Relaxed point defects in Y2Os3Si5 (Pnnm)

Each is one defect in a periodic cell, named by the atoms that it adds and removes. Nearby atoms may have rearranged, and its site needn't be the most stable one. Unless it was free, the lattice is the bulk crystal's, which may come from another functional.

One Y vacancy (Os24Si40Y15), relaxed in r2SCAN:
79
Lattice="0 0 11.409 10.6655 0 -5.7045 0 10.6998 5.7045" pbc="T T T"
Os 10.661 0.023 -4.272
Os 9.313 3.818 -2.859
Si 8.702 1.743 -1.615
Si 10.628 5.34 -1.459
Si 5.32 0.012 -1.378
Os 10.644 0.029 -1.427
Si 1.898 0.291 0.001
Os 6.887 1.405 0.001
Os 3.941 1.643 0.001
Si 5.57 3.442 0.001
Y 8.126 4.504 0.001
Y 9.839 7.883 0.001
Si 7.227 7.093 1.23
Si 5.32 0.012 1.38
Os 10.644 0.029 1.428
Os 5.317 5.323 1.434
Si 3.487 3.531 1.467
Si 10.628 5.34 1.461
Si 8.702 1.743 1.617
Os 1.558 3.988 2.849
Si 3.384 5.622 2.781
Y 2.778 0.773 2.893
Si 0.243 1.942 2.851
Y 6.105 2.533 2.879
Os 9.313 3.818 2.861
Si 7.234 5.135 2.861
Os 9.083 6.75 2.851
Y 4.512 8.151 2.851
Si 10.465 8.804 2.869
Y 7.862 9.816 2.852
Si 8.709 1.748 4.1
Os 10.661 0.023 4.274
Os 5.311 5.378 4.282
Si 3.414 3.6 4.423
Si 7.267 7.1 4.465
Si 1.724 8.77 4.472
Si 1.901 0.218 5.705
Os 6.905 1.401 5.705
Os 3.996 1.564 5.705
Y 0.77 2.804 5.705
Si 5.584 3.451 5.705
Y 8.155 4.523 5.705
Y 2.508 6.133 5.705
Si 5.05 7.301 5.705
Y 9.865 7.879 5.705
Os 6.668 9.168 5.705
Os 3.772 9.403 5.705
Si 8.74 10.476 5.705
Si 7.267 7.1 6.946
Si 1.724 8.77 6.939
Si 3.414 3.6 6.987
Os 5.311 5.378 7.129
Si 8.709 1.748 7.311
Y 2.778 0.773 8.518
Y 6.105 2.533 8.532
Si 7.234 5.135 8.55
Os 1.352 6.937 8.489
Si 10.465 8.804 8.542
Si 0.243 1.942 8.56
Os 1.558 3.988 8.562
Si 3.384 5.622 8.63
Os 9.083 6.75 8.559
Y 4.512 8.151 8.56
Y 7.862 9.816 8.559
Si 3.487 3.531 9.943
Si 0.049 5.363 9.937
Os 5.317 5.323 9.976
Si 5.328 10.694 10.029
Si 7.227 7.093 10.18
Si 1.783 8.613 10.204
Y 0.737 2.833 11.41
Si 4.843 7.2 11.41
Os 6.671 9.157 11.41
Os 3.789 9.359 11.41
Si 8.737 10.468 11.41
Si 1.783 8.613 12.616
Si 5.328 10.694 12.79
Si 0.049 5.363 12.883
Os 1.352 6.937 14.33
